Relaxed structures from a DFT study of these cases:
- a 2-atom Al cluster on TiN(111), with a full layer of NH in the places of the next N
- a single Al adatom on TiN(111), with a full layer of NH in the places of the next N
- a 3-atom Al cluster on TiN(111), with a full layer of NH in the places of the next N
- a 4-atom Al cluster on TiN(111), with a full layer of NH in the places of the next N
- a 5-atom Al cluster on TiN(111), with a full layer of NH in the places of the next N
- a 6-atom Al cluster on TiN(111), with a full layer of NH in the places of the next N

They can include metastable forms and reference structures, such as a clean host or a free molecule. Learned potentials proposed many of the starting structures, and made any amorphous part.

A slab (AlH12N48O12Ti48, net moment 0.7 μB), relaxed in r2SCAN+rVV10 with the first 48 atoms held:
121
Lattice="10.3475 0 0 -5.1737 8.9612 0 0 0 28.9" pbc="T T F"
O 1.725 0 2
O 6.898 0 2
O -0.862 1.494 2
O 4.311 1.494 2
O 1.725 2.987 2
O 6.898 2.987 2
O -0.862 4.481 2
O 4.311 4.481 2
O -3.449 5.974 2
O 1.725 5.974 2
O -0.862 7.468 2
O 4.311 7.468 2
Ti 3.449 0 2.95
Ti 8.623 0 2.95
Ti 0.862 1.494 2.95
Ti 6.036 1.494 2.95
Ti -1.725 2.987 2.95
Ti 3.449 2.987 2.95
Ti 0.862 4.481 2.95
Ti 6.036 4.481 2.95
Ti -1.725 5.974 2.95
Ti 3.449 5.974 2.95
Ti -4.312 7.468 2.95
Ti 0.862 7.468 2.95
N 0 0 4.17
N 5.174 0 4.17
N 2.587 1.494 4.17
N 7.761 1.494 4.17
N 0 2.987 4.17
N 5.174 2.987 4.17
N -2.587 4.481 4.17
N 2.587 4.481 4.17
N 0 5.974 4.17
N 5.174 5.974 4.17
N -2.587 7.468 4.17
N 2.587 7.468 4.17
Ti 1.725 0 5.389
Ti 6.898 0 5.389
Ti -0.862 1.494 5.389
Ti 4.311 1.494 5.389
Ti 1.725 2.987 5.389
Ti 6.898 2.987 5.389
Ti -0.862 4.481 5.389
Ti 4.311 4.481 5.389
Ti -3.449 5.974 5.389
Ti 1.725 5.974 5.389
Ti -0.862 7.468 5.389
Ti 4.311 7.468 5.389
N 8.618 0.004 6.607
N 0.861 1.488 6.607
N 6.034 1.497 6.609
N -1.719 2.989 6.607
N 3.447 2.984 6.613
N 0.866 4.481 6.609
N 6.04 4.481 6.613
N -1.719 5.973 6.607
N 3.447 5.978 6.613
N 0.861 7.474 6.607
N 6.034 7.465 6.609
N -1.729 8.957 6.607
Ti 5.162 0.009 7.831
Ti 2.58 1.482 7.838
Ti 7.759 1.509 7.831
Ti 0.014 2.981 7.831
Ti 5.169 2.996 7.84
Ti -2.574 4.481 7.838
Ti 2.597 4.481 7.84
Ti 0.014 5.98 7.831
Ti 5.169 5.965 7.84
Ti -2.589 7.453 7.831
Ti 2.58 7.479 7.838
Ti 5.162 8.952 7.831
N 4.306 1.49 9.047
N 1.724 2.981 9.047
N 6.904 2.99 9.047
N -3.443 5.971 9.047
N 1.724 5.981 9.047
N 4.306 7.471 9.047
N 6.889 0.016 9.052
N -0.862 1.494 9.052
N -0.844 4.481 9.052
N 4.311 4.481 9.075
N -0.862 7.468 9.052
N -3.458 8.946 9.052
Ti 6.046 1.476 10.24
Ti 3.418 2.933 10.232
Ti 0.842 4.481 10.24
Ti 6.098 4.481 10.232
Ti 3.418 6.028 10.232
Ti -4.301 7.486 10.24
Ti 8.624 0.006 10.284
Ti 0.857 1.492 10.284
Ti -1.72 2.983 10.284
Ti -1.72 5.978 10.284
Ti 0.857 7.47 10.284
Ti -1.723 8.955 10.284
N 5.171 0.015 11.36
N 2.579 1.48 11.358
N 7.749 1.503 11.36
N 0.014 2.992 11.36
N -2.571 4.481 11.358
N 0.014 5.969 11.36
N -2.598 7.458 11.36
N 2.579 7.482 11.358
N 5.171 8.947 11.36
N 5.133 3.058 11.494
N 2.668 4.481 11.494
N 5.133 5.904 11.494
H 5.491 2.437 12.221
H 1.951 4.48 12.221
H 5.491 6.525 12.221
H 0.018 0.034 12.374
H 2.595 1.508 12.372
H 7.781 1.461 12.374
H -0.039 2.986 12.374
Al 4.311 4.481 12.447
H 7.743 4.481 12.372
H -0.039 5.975 12.374
H -2.567 7.5 12.374
H 2.595 7.453 12.372
H 0.018 8.927 12.374

A slab (AlH12N48O12Ti48, net moment 0.7 μB), relaxed in r2SCAN+rVV10 with the first 48 atoms held:
121
Lattice="10.3475 0 0 -5.1737 8.9612 0 0 0 28.9" pbc="T T F"
O 1.725 0 2
O 6.898 0 2
O -0.862 1.494 2
O 4.311 1.494 2
O 1.725 2.987 2
O 6.898 2.987 2
O -0.862 4.481 2
O 4.311 4.481 2
O -3.449 5.974 2
O 1.725 5.974 2
O -0.862 7.468 2
O 4.311 7.468 2
Ti 3.449 0 2.95
Ti 8.623 0 2.95
Ti 0.862 1.494 2.95
Ti 6.036 1.494 2.95
Ti -1.725 2.987 2.95
Ti 3.449 2.987 2.95
Ti 0.862 4.481 2.95
Ti 6.036 4.481 2.95
Ti -1.725 5.974 2.95
Ti 3.449 5.974 2.95
Ti -4.312 7.468 2.95
Ti 0.862 7.468 2.95
N 0 0 4.17
N 5.174 0 4.17
N 2.587 1.494 4.17
N 7.761 1.494 4.17
N 0 2.987 4.17
N 5.174 2.987 4.17
N -2.587 4.481 4.17
N 2.587 4.481 4.17
N 0 5.974 4.17
N 5.174 5.974 4.17
N -2.587 7.468 4.17
N 2.587 7.468 4.17
Ti 1.725 0 5.389
Ti 6.898 0 5.389
Ti -0.862 1.494 5.389
Ti 4.311 1.494 5.389
Ti 1.725 2.987 5.389
Ti 6.898 2.987 5.389
Ti -0.862 4.481 5.389
Ti 4.311 4.481 5.389
Ti -3.449 5.974 5.389
Ti 1.725 5.974 5.389
Ti -0.862 7.468 5.389
Ti 4.311 7.468 5.389
N 8.621 0.004 6.613
N 0.861 1.49 6.609
N 6.035 1.5 6.607
N 3.445 2.983 6.607
N 8.618 2.991 6.607
N 0.861 4.475 6.607
N 6.034 4.484 6.609
N -1.719 5.976 6.607
N 3.447 5.971 6.613
N -4.308 7.468 6.613
N 0.866 7.468 6.609
N -1.719 8.96 6.607
Ti 5.187 0.006 7.831
Ti 2.585 1.479 7.831
Ti 7.754 1.506 7.839
Ti -0.012 2.978 7.831
Ti 5.162 2.996 7.831
Ti -2.588 4.495 7.831
Ti 2.58 4.469 7.839
Ti 0.014 5.969 7.831
Ti 5.169 5.983 7.841
Ti -2.573 7.468 7.839
Ti 2.597 7.468 7.841
Ti 5.169 8.952 7.841
N 6.898 0.006 9.047
N 9.48 1.497 9.047
N 4.306 4.478 9.047
N -3.444 5.977 9.047
N 1.724 5.968 9.047
N -3.444 8.958 9.047
N 4.311 1.494 9.052
N 1.716 2.972 9.052
N 6.89 3.002 9.052
N -0.862 4.481 9.052
N -0.845 7.468 9.052
N 4.311 7.468 9.076
Ti 8.593 0.052 10.233
Ti 0.873 1.513 10.239
Ti 6.047 4.461 10.239
Ti 3.419 5.922 10.233
Ti -4.251 7.468 10.233
Ti 0.84 7.468 10.239
Ti 3.453 0.004 10.284
Ti 6.031 1.495 10.284
Ti -1.723 2.992 10.284
Ti 3.451 2.982 10.284
Ti 0.857 4.479 10.284
Ti -1.721 5.97 10.284
N 2.575 1.484 11.36
N 7.753 1.507 11.358
N -0.002 2.973 11.36
N 5.171 3.002 11.36
N 2.579 4.467 11.358
N 7.749 4.49 11.36
N 0.014 5.979 11.36
N -2.571 7.468 11.358
N 0.014 8.956 11.36
N 5.133 6.045 11.495
N 2.668 7.468 11.495
N 5.133 8.891 11.495
H 0.319 0.553 12.219
H 5.494 5.422 12.219
H 1.948 7.469 12.219
H 5.135 0.001 12.374
H 2.606 1.527 12.374
H 7.769 1.479 12.373
H 0.019 3.021 12.374
H 5.193 2.954 12.374
H -2.567 4.447 12.374
H 2.596 4.496 12.373
H -0.039 5.974 12.374
H -2.604 7.468 12.373
Al 4.312 7.468 12.45

A slab (AlH12N48O12Ti48), relaxed in RPBE with the first 48 atoms held:
121
Lattice="10.3475 0 0 -5.1737 8.9612 0 0 0 28.9" pbc="T T F"
O 1.725 0 2
O 6.898 0 2
O -0.862 1.494 2
O 4.311 1.494 2
O 1.725 2.987 2
O 6.898 2.987 2
O -0.862 4.481 2
O 4.311 4.481 2
O -3.449 5.974 2
O 1.725 5.974 2
O -0.862 7.468 2
O 4.311 7.468 2
Ti 3.449 0 2.95
Ti 8.623 0 2.95
Ti 0.862 1.494 2.95
Ti 6.036 1.494 2.95
Ti -1.725 2.987 2.95
Ti 3.449 2.987 2.95
Ti 0.862 4.481 2.95
Ti 6.036 4.481 2.95
Ti -1.725 5.974 2.95
Ti 3.449 5.974 2.95
Ti -4.312 7.468 2.95
Ti 0.862 7.468 2.95
N 0 0 4.17
N 5.174 0 4.17
N 2.587 1.494 4.17
N 7.761 1.494 4.17
N 0 2.987 4.17
N 5.174 2.987 4.17
N -2.587 4.481 4.17
N 2.587 4.481 4.17
N 0 5.974 4.17
N 5.174 5.974 4.17
N -2.587 7.468 4.17
N 2.587 7.468 4.17
Ti 1.725 0 5.389
Ti 6.898 0 5.389
Ti -0.862 1.494 5.389
Ti 4.311 1.494 5.389
Ti 1.725 2.987 5.389
Ti 6.898 2.987 5.389
Ti -0.862 4.481 5.389
Ti 4.311 4.481 5.389
Ti -3.449 5.974 5.389
Ti 1.725 5.974 5.389
Ti -0.862 7.468 5.389
Ti 4.311 7.468 5.389
N 8.62 0.002 6.64
N 0.863 1.49 6.64
N 6.034 1.497 6.641
N -1.722 2.989 6.64
N 3.448 2.986 6.645
N 0.866 4.481 6.641
N 6.038 4.481 6.645
N -1.721 5.972 6.64
N 3.448 5.976 6.645
N 0.863 7.471 6.64
N 6.034 7.465 6.641
N -1.728 8.96 6.64
Ti 5.165 0.004 7.882
Ti 2.58 1.483 7.892
Ti 7.762 1.504 7.882
Ti 0.008 2.981 7.883
Ti 5.169 2.996 7.898
Ti -2.574 4.481 7.892
Ti 2.597 4.481 7.898
Ti 0.008 5.98 7.882
Ti 5.169 5.966 7.898
Ti -2.586 7.458 7.882
Ti 2.581 7.479 7.892
Ti 5.165 8.957 7.882
N 6.89 0.015 9.125
N -0.862 1.494 9.124
N 4.306 1.492 9.121
N 1.726 2.982 9.121
N 6.902 2.991 9.121
N -0.845 4.481 9.125
N -3.445 5.97 9.121
N 1.726 5.98 9.121
N -0.862 7.468 9.124
N 4.306 7.469 9.121
N -3.458 8.946 9.125
N 4.311 4.481 9.15
Ti 6.049 1.471 10.33
Ti 0.836 4.481 10.33
Ti -4.298 7.491 10.33
Ti 3.456 0.002 10.375
Ti 0.86 1.5 10.375
Ti 3.432 2.957 10.357
Ti 8.618 2.982 10.375
Ti 6.071 4.481 10.357
Ti -1.729 5.979 10.375
Ti 3.432 6.004 10.357
Ti 0.86 7.461 10.375
Ti 3.456 8.96 10.375
N 5.173 0.013 11.477
N 2.581 1.483 11.478
N 7.75 1.5 11.477
N 0.011 2.993 11.477
N -2.575 4.481 11.478
N 0.011 5.968 11.477
N -2.598 7.461 11.477
N 2.581 7.478 11.478
N 5.173 8.949 11.477
N 5.135 3.054 11.614
N 2.664 4.481 11.614
N 5.135 5.907 11.614
H 5.494 2.433 12.347
H 1.947 4.481 12.346
H 5.494 6.529 12.346
H 0.023 0.037 12.496
H 2.596 1.509 12.498
H 7.781 1.455 12.496
H -0.043 2.989 12.496
H 7.743 4.481 12.498
H -0.044 5.973 12.496
H -2.567 7.506 12.496
H 2.596 7.453 12.498
H 0.023 8.925 12.496
Al 4.312 4.481 12.707

A slab (AlH12N48O12Ti48, net moment 0.3 μB), relaxed in PBEsol with the first 48 atoms held:
121
Lattice="10.3475 0 0 -5.1737 8.9612 0 0 0 28.9" pbc="T T F"
O 1.725 0 2
O 6.898 0 2
O -0.862 1.494 2
O 4.311 1.494 2
O 1.725 2.987 2
O 6.898 2.987 2
O -0.862 4.481 2
O 4.311 4.481 2
O -3.449 5.974 2
O 1.725 5.974 2
O -0.862 7.468 2
O 4.311 7.468 2
Ti 3.449 0 2.95
Ti 8.623 0 2.95
Ti 0.862 1.494 2.95
Ti 6.036 1.494 2.95
Ti -1.725 2.987 2.95
Ti 3.449 2.987 2.95
Ti 0.862 4.481 2.95
Ti 6.036 4.481 2.95
Ti -1.725 5.974 2.95
Ti 3.449 5.974 2.95
Ti -4.312 7.468 2.95
Ti 0.862 7.468 2.95
N 0 0 4.17
N 5.174 0 4.17
N 2.587 1.494 4.17
N 7.761 1.494 4.17
N 0 2.987 4.17
N 5.174 2.987 4.17
N -2.587 4.481 4.17
N 2.587 4.481 4.17
N 0 5.974 4.17
N 5.174 5.974 4.17
N -2.587 7.468 4.17
N 2.587 7.468 4.17
Ti 1.725 0 5.389
Ti 6.898 0 5.389
Ti -0.862 1.494 5.389
Ti 4.311 1.494 5.389
Ti 1.725 2.987 5.389
Ti 6.898 2.987 5.389
Ti -0.862 4.481 5.389
Ti 4.311 4.481 5.389
Ti -3.449 5.974 5.389
Ti 1.725 5.974 5.389
Ti -0.862 7.468 5.389
Ti 4.311 7.468 5.389
N 8.62 0.003 6.593
N 0.862 1.49 6.593
N 6.035 1.496 6.595
N -1.721 2.989 6.593
N 3.448 2.985 6.599
N 0.864 4.481 6.595
N 6.039 4.481 6.599
N -1.721 5.973 6.593
N 3.448 5.977 6.599
N 0.862 7.472 6.593
N 6.035 7.466 6.595
N -1.728 8.959 6.593
Ti 5.164 0.005 7.808
Ti 2.581 1.483 7.815
Ti 7.762 1.505 7.808
Ti 0.009 2.981 7.809
Ti 5.17 2.994 7.816
Ti -2.575 4.481 7.815
Ti 2.594 4.481 7.816
Ti 0.009 5.981 7.809
Ti 5.17 5.968 7.816
Ti -2.586 7.457 7.808
Ti 2.581 7.479 7.815
Ti 5.164 8.957 7.809
N 6.89 0.015 9.019
N -0.862 1.494 9.02
N 4.307 1.49 9.013
N 1.724 2.982 9.013
N 6.904 2.989 9.012
N -0.845 4.481 9.019
N 4.312 4.481 9.039
N -3.444 5.972 9.012
N 1.724 5.98 9.013
N -0.862 7.468 9.02
N 4.307 7.471 9.012
N -3.458 8.947 9.019
Ti 8.628 0.002 10.236
Ti 0.859 1.497 10.236
Ti 6.049 1.472 10.197
Ti 3.425 2.946 10.2
Ti 8.622 2.982 10.236
Ti 0.837 4.481 10.196
Ti 6.084 4.481 10.2
Ti -1.726 5.979 10.236
Ti 3.425 6.016 10.2
Ti -4.299 7.49 10.196
Ti 0.859 7.465 10.236
Ti -1.72 8.96 10.236
N 5.174 0.015 11.317
N 2.582 1.485 11.313
N 7.748 1.501 11.317
N 0.012 2.994 11.317
N -2.577 4.481 11.314
N 0.012 5.967 11.317
N -2.599 7.461 11.317
N 2.582 7.476 11.313
N 5.174 8.947 11.317
N 5.135 3.055 11.436
N 2.665 4.481 11.436
N 5.135 5.906 11.436
H 5.499 2.425 12.168
H 1.937 4.481 12.168
H 5.499 6.537 12.168
H 0.024 0.042 12.339
H 2.603 1.522 12.337
H 7.784 1.452 12.339
H -0.048 2.987 12.339
H 7.728 4.481 12.337
H -0.048 5.974 12.339
H 2.603 7.44 12.337
H -2.563 7.51 12.339
H 0.024 8.92 12.339
Al 4.311 4.481 12.454

A slab (Al2H12N48O12Ti48, net moment 0.7 μB), relaxed in r2SCAN+rVV10 with the first 48 atoms held:
122
Lattice="10.3475 0 0 -5.1737 8.9612 0 0 0 28.9" pbc="T T F"
O 1.725 0 2
O 6.898 0 2
O -0.862 1.494 2
O 4.311 1.494 2
O 1.725 2.987 2
O 6.898 2.987 2
O -0.862 4.481 2
O 4.311 4.481 2
O -3.449 5.974 2
O 1.725 5.974 2
O -0.862 7.468 2
O 4.311 7.468 2
Ti 3.449 0 2.95
Ti 8.623 0 2.95
Ti 0.862 1.494 2.95
Ti 6.036 1.494 2.95
Ti -1.725 2.987 2.95
Ti 3.449 2.987 2.95
Ti 0.862 4.481 2.95
Ti 6.036 4.481 2.95
Ti -1.725 5.974 2.95
Ti 3.449 5.974 2.95
Ti -4.312 7.468 2.95
Ti 0.862 7.468 2.95
N 0 0 4.17
N 5.174 0 4.17
N 2.587 1.494 4.17
N 7.761 1.494 4.17
N 0 2.987 4.17
N 5.174 2.987 4.17
N -2.587 4.481 4.17
N 2.587 4.481 4.17
N 0 5.974 4.17
N 5.174 5.974 4.17
N -2.587 7.468 4.17
N 2.587 7.468 4.17
Ti 1.725 0 5.389
Ti 6.898 0 5.389
Ti -0.862 1.494 5.389
Ti 4.311 1.494 5.389
Ti 1.725 2.987 5.389
Ti 6.898 2.987 5.389
Ti -0.862 4.481 5.389
Ti 4.311 4.481 5.389
Ti -3.449 5.974 5.389
Ti 1.725 5.974 5.389
Ti -0.862 7.468 5.389
Ti 4.311 7.468 5.389
N 3.458 0 6.614
N 0.865 1.498 6.618
N 6.043 1.493 6.612
N -1.729 2.995 6.614
N 3.453 2.984 6.611
N 0.858 4.483 6.611
N 6.033 4.481 6.609
N -1.728 5.98 6.611
N 3.445 5.967 6.611
N 0.864 7.465 6.609
N 6.034 7.466 6.615
N 3.449 8.958 6.615
Ti 2.601 1.483 7.846
Ti 7.777 1.502 7.842
Ti -0.016 2.994 7.846
Ti 5.184 2.982 7.836
Ti 2.576 4.462 7.836
Ti 7.746 4.504 7.848
Ti -0.01 5.981 7.836
Ti 5.158 5.965 7.838
Ti 2.586 7.449 7.838
Ti -2.588 7.486 7.842
Ti 0.027 8.96 7.848
Ti 0.004 0.007 7.855
N 1.72 2.98 9.048
N 1.735 0.001 9.064
N 6.906 -0.001 9.05
N -0.866 1.503 9.064
N 4.33 1.492 9.055
N 6.902 2.994 9.055
N -0.873 4.495 9.055
N 4.303 4.468 9.058
N -3.454 5.981 9.05
N 1.718 5.961 9.058
N -0.858 7.474 9.055
N 4.31 7.466 9.052
Ti 0.883 1.529 10.19
Ti 3.47 3.014 10.247
Ti 0.875 4.512 10.247
Ti 6.05 7.414 10.209
Ti 3.396 8.947 10.209
Ti 3.494 0.001 10.264
Ti 6.012 1.499 10.255
Ti -1.746 3.027 10.264
Ti 6.038 4.477 10.286
Ti -1.708 5.957 10.255
Ti 3.452 5.979 10.296
Ti 0.858 7.468 10.286
N 5.201 0.008 11.374
N 5.173 2.98 11.374
N -2.593 4.508 11.374
N 2.574 4.458 11.37
N -0.006 5.97 11.374
N 5.168 5.99 11.369
N 2.604 7.471 11.369
N 2.53 1.422 11.495
N 7.881 1.487 11.524
N -0.034 2.902 11.495
N -2.653 7.569 11.524
N 0.008 0.014 11.577
H 4.725 8.185 12.045
H 7.149 1.447 12.235
H 2.836 2.088 12.207
H 0.39 3.5 12.207
H -2.321 6.915 12.235
H 5.171 3.017 12.389
H 7.783 4.429 12.387
H 2.631 4.557 12.379
H 5.247 5.926 12.381
H 0.027 5.986 12.389
H 2.509 7.507 12.381
H -0.056 8.955 12.387
Al 1.73 0.044 12.574
Al -0.827 1.521 12.574

A slab (Al2H12N48O12Ti48, net moment 0.1 μB), relaxed in r2SCAN+rVV10 with the first 48 atoms held:
122
Lattice="10.3475 0 0 -5.1737 8.9612 0 0 0 28.9" pbc="T T F"
O 1.725 0 2
O 6.898 0 2
O -0.862 1.494 2
O 4.311 1.494 2
O 1.725 2.987 2
O 6.898 2.987 2
O -0.862 4.481 2
O 4.311 4.481 2
O -3.449 5.974 2
O 1.725 5.974 2
O -0.862 7.468 2
O 4.311 7.468 2
Ti 3.449 0 2.95
Ti 8.623 0 2.95
Ti 0.862 1.494 2.95
Ti 6.036 1.494 2.95
Ti -1.725 2.987 2.95
Ti 3.449 2.987 2.95
Ti 0.862 4.481 2.95
Ti 6.036 4.481 2.95
Ti -1.725 5.974 2.95
Ti 3.449 5.974 2.95
Ti -4.312 7.468 2.95
Ti 0.862 7.468 2.95
N 0 0 4.17
N 5.174 0 4.17
N 2.587 1.494 4.17
N 7.761 1.494 4.17
N 0 2.987 4.17
N 5.174 2.987 4.17
N -2.587 4.481 4.17
N 2.587 4.481 4.17
N 0 5.974 4.17
N 5.174 5.974 4.17
N -2.587 7.468 4.17
N 2.587 7.468 4.17
Ti 1.725 0 5.389
Ti 6.898 0 5.389
Ti -0.862 1.494 5.389
Ti 4.311 1.494 5.389
Ti 1.725 2.987 5.389
Ti 6.898 2.987 5.389
Ti -0.862 4.481 5.389
Ti 4.311 4.481 5.389
Ti -3.449 5.974 5.389
Ti 1.725 5.974 5.389
Ti -0.862 7.468 5.389
Ti 4.311 7.468 5.389
N 8.629 0.002 6.607
N 0.867 1.494 6.609
N 6.04 1.494 6.613
N -1.719 2.986 6.607
N 3.447 2.991 6.613
N 0.86 4.487 6.607
N 6.034 4.477 6.609
N -1.729 5.97 6.607
N 3.445 5.979 6.607
N 0.86 7.472 6.609
N 6.034 7.462 6.607
N -1.727 8.958 6.613
Ti 5.168 0.01 7.842
Ti 2.599 1.494 7.842
Ti 7.779 1.494 7.837
Ti 0.014 2.993 7.831
Ti 5.168 2.978 7.842
Ti 2.578 4.496 7.837
Ti 7.758 4.466 7.83
Ti -0.012 5.984 7.831
Ti 5.162 5.965 7.83
Ti -2.596 7.452 7.837
Ti 2.584 7.483 7.83
Ti -5.16 8.956 7.831
N 6.903 0.004 9.048
N 1.725 2.993 9.048
N 6.903 2.984 9.048
N 4.306 4.483 9.048
N -0.868 7.465 9.048
N -3.448 8.955 9.048
N -0.846 1.494 9.052
N 4.311 1.494 9.075
N -0.862 4.481 9.051
N 1.717 5.988 9.052
N 6.89 5.961 9.052
N 4.311 7.468 9.051
Ti 0.84 1.494 10.236
Ti 6.096 1.494 10.234
Ti 3.419 3.04 10.234
Ti 6.048 4.501 10.236
Ti 0.874 7.448 10.236
Ti -1.755 8.908 10.234
Ti -1.72 2.991 10.285
Ti 0.858 4.483 10.286
Ti -1.724 5.969 10.284
Ti 3.45 5.98 10.285
Ti 6.031 7.466 10.285
Ti 3.453 8.959 10.285
N 0.014 0.005 11.36
N 7.775 1.494 11.361
N 0.014 2.982 11.36
N 2.58 4.493 11.361
N 7.749 4.471 11.36
N -0.002 5.989 11.36
N 5.171 5.96 11.36
N -2.594 7.455 11.361
N 2.575 7.478 11.36
N 5.133 0.069 11.485
N 2.667 1.494 11.484
N 5.134 2.919 11.485
H 1.961 1.494 12.222
H 5.489 3.53 12.223
H 0.314 8.419 12.223
H 10.313 0 12.374
H 7.745 1.494 12.376
H -0.036 2.986 12.374
H -2.569 4.512 12.374
H 2.596 4.467 12.376
H 0.016 5.945 12.374
H 5.191 6.004 12.374
H 2.605 7.437 12.374
H -2.579 7.48 12.376
Al 4.312 1.494 12.457
Al 4.37 1.504 15.177

A slab (Al2H12N48O12Ti48), relaxed in r2SCAN+rVV10 with the first 48 atoms held:
122
Lattice="10.3475 0 0 -5.1737 8.9612 0 0 0 28.9" pbc="T T F"
O 1.725 0 2
O 6.898 0 2
O -0.862 1.494 2
O 4.311 1.494 2
O 1.725 2.987 2
O 6.898 2.987 2
O -0.862 4.481 2
O 4.311 4.481 2
O -3.449 5.974 2
O 1.725 5.974 2
O -0.862 7.468 2
O 4.311 7.468 2
Ti 3.449 0 2.95
Ti 8.623 0 2.95
Ti 0.862 1.494 2.95
Ti 6.036 1.494 2.95
Ti -1.725 2.987 2.95
Ti 3.449 2.987 2.95
Ti 0.862 4.481 2.95
Ti 6.036 4.481 2.95
Ti -1.725 5.974 2.95
Ti 3.449 5.974 2.95
Ti -4.312 7.468 2.95
Ti 0.862 7.468 2.95
N 0 0 4.17
N 5.174 0 4.17
N 2.587 1.494 4.17
N 7.761 1.494 4.17
N 0 2.987 4.17
N 5.174 2.987 4.17
N -2.587 4.481 4.17
N 2.587 4.481 4.17
N 0 5.974 4.17
N 5.174 5.974 4.17
N -2.587 7.468 4.17
N 2.587 7.468 4.17
Ti 1.725 0 5.389
Ti 6.898 0 5.389
Ti -0.862 1.494 5.389
Ti 4.311 1.494 5.389
Ti 1.725 2.987 5.389
Ti 6.898 2.987 5.389
Ti -0.862 4.481 5.389
Ti 4.311 4.481 5.389
Ti -3.449 5.974 5.389
Ti 1.725 5.974 5.389
Ti -0.862 7.468 5.389
Ti 4.311 7.468 5.389
N 3.455 0.002 6.607
N 0.866 1.494 6.614
N 6.04 1.494 6.608
N -1.726 2.991 6.613
N 3.455 2.986 6.607
N 0.86 4.477 6.61
N 6.034 4.487 6.607
N -1.729 5.979 6.607
N 3.445 5.97 6.607
N -4.314 7.472 6.61
N 0.861 7.461 6.607
N 3.447 8.957 6.613
Ti 10.34 0.01 7.843
Ti 2.605 1.494 7.839
Ti 7.773 1.494 7.838
Ti -0.008 2.977 7.843
Ti 5.188 2.993 7.829
Ti -2.596 4.497 7.837
Ti 2.584 4.465 7.833
Ti -0.011 5.966 7.832
Ti 5.163 5.982 7.831
Ti -2.59 7.483 7.833
Ti 2.578 7.451 7.837
Ti 0.014 8.956 7.829
N 4.324 1.494 9.049
N 6.899 2.995 9.043
N -0.867 4.482 9.049
N 4.306 7.466 9.049
N 1.725 8.954 9.044
N 1.73 0.004 9.05
N -0.86 1.494 9.075
N 1.729 2.983 9.05
N 4.312 4.481 9.052
N -3.457 5.988 9.053
N 1.717 5.96 9.054
N -0.862 7.467 9.052
Ti 0.928 1.494 10.238
Ti 6.011 1.494 10.221
Ti 8.591 3.036 10.233
Ti 0.876 4.502 10.239
Ti -4.298 7.447 10.238
Ti 3.417 8.912 10.233
Ti 3.457 2.992 10.288
Ti 6.031 4.482 10.286
Ti -1.725 5.976 10.287
Ti 3.449 5.973 10.287
Ti 0.857 7.467 10.286
Ti -1.717 8.956 10.288
N 5.19 0.009 11.36
N 2.604 1.494 11.361
N 5.189 2.979 11.359
N 2.576 4.472 11.361
N 7.753 4.49 11.362
N -0.002 5.959 11.361
N 5.172 5.989 11.361
N -2.598 7.476 11.36
N 2.58 7.458 11.362
N 10.306 0.069 11.492
N 7.828 1.494 11.477
N -0.042 2.917 11.494
H 7.089 1.497 12.188
H 0.296 3.545 12.225
H 5.469 8.404 12.225
H 5.16 0.021 12.376
H 2.588 1.494 12.377
H 5.158 2.967 12.375
H 2.609 4.508 12.374
H 7.764 4.461 12.378
H 5.192 5.937 12.374
H 0.018 6.013 12.374
H -2.565 7.441 12.374
H 2.589 7.487 12.379
Al -0.86 1.493 12.456
Al 8.118 1.439 14.741
